Relaxed point defects in Zr3TiO8 (I-42m)

Each is one defect in a periodic cell, named by the atoms that it adds and removes. Nearby atoms may have rearranged, and its site needn't be the most stable one. Unless it was free, the lattice is the bulk crystal's, which may come from another functional.

One interstitial Ni atom (NiO40Ti5Zr15, charge +2, atomic moments summing to 1.9 μB), loosely relaxed in r2SCAN:
61
Lattice="7.5622 2.5207 -5.2308 -2.5207 7.5622 -5.2308 7.5622 2.5207 5.2308" pbc="T T T"
O 3.94 9.012 -8.742
Zr 7.545 10.097 -7.884
Zr 5.195 7.613 -7.786
O 1.529 8.546 -7.039
O 6.532 8.672 -6.772
O 8.917 8.839 -6.315
O 6.121 6.243 -6.208
O 3.938 8.976 -6.16
Ti 10.06 10.104 -5.66
Ti 5.071 5.009 -5.264
Zr 7.549 2.531 -5.194
Zr 2.517 7.56 -5.239
Zr 7.57 7.554 -5.194
Ti 5.059 10.085 -5.205
O 11.145 9.069 -4.501
O 8.999 11.112 -4.472
O 3.919 6.145 -4.386
O 6.122 3.897 -4.187
O -1.147 6.17 -4.178
O 8.99 6.189 -4.187
O 6.177 8.96 -4.179
O 3.541 3.529 -3.611
O 8.598 3.602 -3.613
O 1.469 6.536 -3.62
O 6.515 6.486 -3.616
O 3.563 8.596 -3.624
O 8.649 8.637 -3.509
Ni 10.08 10.08 -3.216
Zr 2.433 5.008 -2.663
Zr 5.042 7.552 -2.654
Zr 5.047 2.697 -2.558
Zr 7.549 5.042 -2.601
Zr 10.056 7.387 -2.554
Zr 7.396 10.043 -2.559
O 11.071 9.092 -1.818
O 11.216 3.942 -1.709
O 3.925 6.114 -1.732
O 1.081 3.878 -1.554
O 8.994 6.027 -1.553
O 6.125 4.037 -1.544
O 6.079 8.962 -1.536
O 3.693 8.799 -1.089
O 1.437 1.31 -0.97
O 3.676 3.613 -0.984
O 8.718 3.607 -0.966
O 6.408 6.46 -0.974
O 11.436 6.459 -0.986
O 8.675 8.648 -0.928
Ti 2.476 2.551 -0.026
Zr 10.089 5.002 0.005
Zr 5.008 5.092 -0.001
Ti 7.523 7.565 0.02
O 3.636 1.422 0.857
O 6.447 3.641 1.015
O 8.661 6.447 1.008
O 4.008 4.044 1.623
O 9.03 3.984 1.625
O 6.076 6.111 1.617
Zr 5.115 2.56 2.565
Zr 7.55 5.048 2.584
O 6.471 3.682 3.676

One interstitial Ni atom (NiO40Ti5Zr15, charge +4), loosely relaxed in r2SCAN:
61
Lattice="7.5622 2.5207 -5.2308 -2.5207 7.5622 -5.2308 7.5622 2.5207 5.2308" pbc="T T T"
O 3.826 8.902 -8.68
Zr 7.526 10.11 -7.878
Zr 5.23 7.621 -7.764
O 1.598 8.476 -7.163
O 6.509 8.712 -6.728
O 8.887 8.783 -6.321
O 6.055 6.278 -6.218
O 3.953 8.962 -6.124
Ti 10.07 10.086 -5.821
Zr 7.582 2.564 -5.228
Ti 5.089 4.988 -5.23
Zr 7.534 7.511 -5.223
Zr 2.519 7.557 -5.212
Ti 5.095 10.046 -5.193
O 11.062 9.142 -4.503
O 9.098 11.034 -4.494
O 3.904 6.127 -4.405
O 6.122 3.822 -4.158
O 8.992 6.253 -4.153
O -1.193 6.188 -4.128
O 6.228 8.93 -4.128
O 3.53 3.524 -3.634
O 8.623 3.654 -3.646
O 6.49 6.421 -3.648
O 1.462 6.558 -3.593
O 3.582 8.585 -3.608
O 8.771 8.743 -3.447
Ni 10.081 10.082 -3.264
Zr 2.379 4.989 -2.657
Zr 5.058 7.529 -2.655
Zr 5.026 2.739 -2.554
Zr 7.552 5.037 -2.567
Zr 10.077 7.338 -2.54
Zr 7.358 10.02 -2.537
O 10.997 9.16 -1.938
O 11.249 3.92 -1.681
O 3.864 6.155 -1.683
O 1.057 3.817 -1.526
O 6.108 4.046 -1.521
O 9.001 6.016 -1.521
O 6.098 8.91 -1.493
O 3.714 8.844 -1.104
O 1.506 1.264 -0.977
O 3.66 3.587 -1.007
O 8.708 3.611 -0.979
O 6.407 6.447 -0.988
O 11.448 6.49 -1.003
O 8.659 8.658 -0.886
Ti 2.458 2.569 0.002
Zr 10.078 5.008 0.003
Zr 5.025 5.07 -0.002
Ti 7.485 7.586 0.024
O 3.663 1.443 0.822
O 6.472 3.627 1.024
O 8.634 6.461 1.026
O 4.02 4.047 1.604
O 9.064 3.976 1.605
O 6.048 6.112 1.594
Zr 7.55 5.043 2.517
Zr 5.164 2.569 2.568
O 6.498 3.728 3.695

One interstitial Ni atom (NiO40Ti5Zr15), loosely relaxed in r2SCAN:
61
Lattice="7.5622 2.5207 -5.2308 -2.5207 7.5622 -5.2308 7.5622 2.5207 5.2308" pbc="T T T"
O 3.984 9.092 -8.853
Zr 4.991 7.576 -7.911
Zr 7.535 10.123 -7.815
O 6.478 8.593 -6.916
O 1.448 8.574 -6.826
O 6.124 6.162 -6.265
O 3.892 8.965 -6.222
O 8.89 9.009 -6.171
Zr 7.423 7.578 -5.269
Ti 10.036 10.273 -5.342
Zr 7.572 2.563 -5.23
Ti 5.044 5.051 -5.233
Zr 2.502 7.561 -5.221
Ni 9.938 7.906 -4.895
O 11.318 9.156 -4.412
O -1.113 6.242 -4.274
O 3.886 6.163 -4.322
O 9.028 6.211 -4.281
O 6.097 8.968 -4.276
O 6.157 3.952 -4.244
O 8.946 11.206 -4.19
O 6.458 6.492 -3.669
O 3.573 3.567 -3.559
O 8.608 3.625 -3.582
O 3.561 8.642 -3.638
O 1.476 6.569 -3.55
O 11.641 6.63 -3.493
O 8.511 8.54 -3.476
Zr 2.503 5.058 -2.654
Zr 5.029 2.514 -2.569
Zr 7.499 5.061 -2.641
Zr 5.032 7.614 -2.637
Zr 7.551 10.094 -2.607
Zr 10.036 7.503 -2.435
O 4.03 6.065 -1.737
O 11.096 9.075 -1.682
O 1.061 3.995 -1.634
O 6.182 3.955 -1.594
O 11.244 3.957 -1.552
O 9.015 5.966 -1.6
O 6.108 9.046 -1.631
O 3.718 8.746 -1.058
O 1.395 1.407 -0.959
O 3.795 3.522 -0.952
O 6.448 6.464 -1.037
O 8.784 3.541 -0.924
O 11.436 6.454 -0.912
O 8.705 8.604 -0.881
Ti 2.536 2.512 -0.013
Ti 7.508 2.545 -0.026
Zr 10.07 5.024 0.049
Zr 5.034 5.076 -0.015
Ti 7.499 7.537 0.049
O 3.629 1.444 1.026
O 6.455 3.674 0.99
O 8.718 6.464 0.974
O 6.178 6.196 1.555
O 9.026 4.014 1.661
Zr 5.062 2.555 2.606
Zr 7.549 5.077 2.608
O 6.494 3.632 3.62

One interstitial Ni atom (NiO40Ti5Zr15, charge +3, atomic moments summing to 1 μB), loosely relaxed in r2SCAN:
61
Lattice="7.5622 2.5207 -5.2308 -2.5207 7.5622 -5.2308 7.5622 2.5207 5.2308" pbc="T T T"
O 3.964 9.031 -8.735
Zr 7.554 10.104 -7.885
Zr 5.225 7.641 -7.792
O 1.584 8.491 -7.129
O 6.528 8.7 -6.753
O 8.903 8.825 -6.323
O 6.072 6.27 -6.217
O 3.935 8.973 -6.152
Ti 10.065 10.098 -5.735
Ti 5.08 5.007 -5.255
Zr 7.568 2.534 -5.193
Zr 7.551 7.55 -5.191
Zr 2.517 7.56 -5.218
Ti 5.061 10.08 -5.213
O 11.073 9.126 -4.46
O 3.917 6.151 -4.397
O 9.078 11.058 -4.445
O 6.132 3.897 -4.168
O -1.133 6.171 -4.161
O 8.98 6.188 -4.168
O 6.164 8.958 -4.161
O 3.551 3.529 -3.63
O 8.613 3.617 -3.62
O 1.478 6.536 -3.608
O 6.501 6.471 -3.621
O 3.555 8.597 -3.612
O 8.628 8.621 -3.504
Ni 10.081 10.082 -3.203
Zr 2.412 4.991 -2.655
Zr 5.032 7.542 -2.654
Zr 5.069 2.721 -2.572
Zr 7.551 5.042 -2.596
Zr 10.035 7.361 -2.567
Zr 7.365 10.011 -2.565
O 11.016 9.146 -1.904
O 11.235 3.94 -1.677
O 3.891 6.13 -1.684
O 1.069 3.858 -1.534
O 6.129 4.041 -1.521
O 8.985 6.027 -1.527
O 6.079 8.934 -1.518
O 3.702 8.816 -1.097
O 1.486 1.284 -0.981
O 3.68 3.58 -1.004
O 8.723 3.613 -0.968
O 6.399 6.455 -0.974
O 11.432 6.495 -1.004
O 8.677 8.651 -0.921
Ti 2.467 2.554 -0.019
Zr 10.083 5.012 0.005
Zr 5.017 5.077 0.002
Ti 7.523 7.567 0.012
O 3.642 1.416 0.836
O 6.454 3.641 1.026
O 8.655 6.447 1.021
O 3.998 4.043 1.604
O 9.053 3.987 1.615
O 6.056 6.105 1.609
Zr 5.137 2.577 2.572
Zr 7.552 5.047 2.566
O 6.483 3.703 3.696

One interstitial Ni atom (NiO96Ti12Zr36, charge +1, atomic moments summing to 1 μB), relaxed in r2SCAN:
145
Lattice="7.5622 7.5622 5.2308 7.5622 -7.5622 -5.2308 -5.0415 5.0415 -10.4616" pbc="T T T"
O 3.739 -1.38 -14.098
Zr 2.537 -0.011 -13.115
O 4.076 -3.958 -12.064
O 1.029 -0.961 -12.095
O 3.881 1.103 -12.063
O 6.323 1.336 -11.489
O 3.58 -1.383 -11.449
O 1.278 1.449 -11.377
O -1.256 3.64 -11.402
O 3.802 3.615 -11.431
Ti 7.585 2.53 -10.836
Ti -2.512 2.522 -10.583
Ti 2.554 2.521 -10.559
Zr 4.967 -0.015 -10.471
Zr 0.128 5.035 -10.456
Zr 5.053 -5.053 -10.436
Ti 2.521 -2.475 -10.388
O 8.565 1.426 -9.651
O 6.657 3.667 -9.648
O 6.358 -1.45 -9.453
O 3.535 1.379 -9.463
O -3.497 3.651 -9.479
O 1.559 3.669 -9.498
O 3.767 6.394 -9.513
O 3.853 -1.142 -8.863
O 6.215 6.131 -8.882
O 6.049 -4.036 -8.772
O 5.921 0.924 -8.782
O 0.931 1.007 -8.772
O -0.89 4.04 -8.774
O 4.154 3.994 -8.814
O 9.271 4.157 -8.783
O 1.195 6.137 -8.848
Ni 7.548 2.496 -8.35
Zr 2.428 -0.045 -7.851
Zr -2.44 5.015 -7.876
Zr 2.602 4.986 -7.887
Zr 7.667 5.123 -7.861
Zr -0.015 7.518 -7.888
Zr 5.043 7.509 -7.89
Zr 4.97 -2.563 -7.838
Zr 7.478 -0.119 -7.822
Zr 4.918 2.434 -7.769
Zr -0.003 2.511 -7.77
Zr 10.2 2.586 -7.801
O 8.551 1.523 -6.993
O 6.57 3.535 -7.001
O 6.634 -6.504 -6.88
O 1.533 3.553 -6.875
O 3.569 6.494 -6.863
O 1.35 8.717 -6.919
O 6.402 8.659 -6.853
O 6.369 -1.455 -6.794
O 3.49 1.393 -6.818
O -1.479 6.476 -6.843
O 6.147 6.149 -6.252
O 6.118 -3.911 -6.153
O 3.834 -1.16 -6.204
O 8.84 -1.037 -6.212
O 1.053 1.123 -6.158
O 6.11 1.149 -6.156
O 11.144 1.173 -6.203
O 3.968 3.868 -6.201
O 8.99 3.961 -6.165
O 1.08 6.209 -6.23
O 3.806 8.98 -6.213
O -1.056 3.884 -6.148
Ti 4.999 -0.053 -5.256
Zr 2.454 7.593 -5.267
Zr 7.513 -2.507 -5.197
Ti 10.085 -0.035 -5.248
Zr 2.491 2.506 -5.21
Zr 7.56 2.545 -5.226
Ti -0.004 5.092 -5.215
Ti 4.998 5.099 -5.237
Zr 7.489 7.6 -5.225
O 6.154 3.934 -4.352
O 6.278 -6.115 -4.268
O 8.921 -3.876 -4.26
O 11.165 -1.173 -4.276
O 3.932 1.114 -4.259
O 8.963 1.16 -4.34
O 1.096 3.91 -4.274
O 11.186 3.877 -4.253
O 3.818 6.168 -4.272
O 8.857 6.171 -4.256
O 6.061 8.968 -4.277
O 6.134 -1.087 -4.225
O 6.498 -3.544 -3.553
O 3.553 -1.488 -3.587
O 8.61 -1.433 -3.611
O 11.55 1.429 -3.619
O 1.502 1.479 -3.576
O 6.558 1.533 -3.576
O 3.556 3.584 -3.611
O 8.593 3.59 -3.588
O 1.371 6.485 -3.638
O 6.385 6.487 -3.647
O 3.454 8.594 -3.589
Zr 10.07 2.515 -2.665
Zr 5.04 -2.496 -2.568
Zr 10.059 -2.514 -2.632
Zr 2.611 0.048 -2.614
Zr 7.587 0.053 -2.628
Zr 12.7 0.055 -2.633
Zr 5.033 2.53 -2.649
Zr 0.039 2.56 -2.618
Zr 2.495 5.048 -2.642
Zr 7.492 5.054 -2.648
Zr 4.975 7.581 -2.633
O 11.325 -1.171 -1.674
O 4.126 1.012 -1.651
O 9.168 0.97 -1.697
O 6.008 4.031 -1.697
O 0.975 4.087 -1.653
O 1.225 -1.081 -1.602
O 6.228 -1.086 -1.608
O 11.079 3.955 -1.626
O 3.881 6.148 -1.619
O 8.936 6.08 -1.61
O 6.031 9.037 -1.647
O 11.604 1.337 -0.995
O 1.519 1.447 -0.966
O 6.569 1.383 -0.968
O 3.582 3.635 -0.987
O 8.641 3.594 -0.965
O 6.365 6.443 -1.01
Zr 0.129 0.041 -0.016
Zr 10.195 -0.028 -0.035
Ti 12.598 2.508 0.046
Zr 5.001 5.02 -0.014
Zr 10.039 4.999 0.007
Ti 7.521 7.494 -0.008
Ti 2.565 2.541 0.112
Ti 7.59 2.506 0.093
O 6.372 3.639 0.918
O 3.78 1.389 0.961
O 11.445 3.635 0.973
O 8.652 6.402 0.987
O 6.441 8.662 0.959
O 3.912 3.921 1.591
O 8.967 3.918 1.616
O 6.093 6.094 1.591
Zr 7.601 5.103 2.61
O 6.355 6.221 4.194
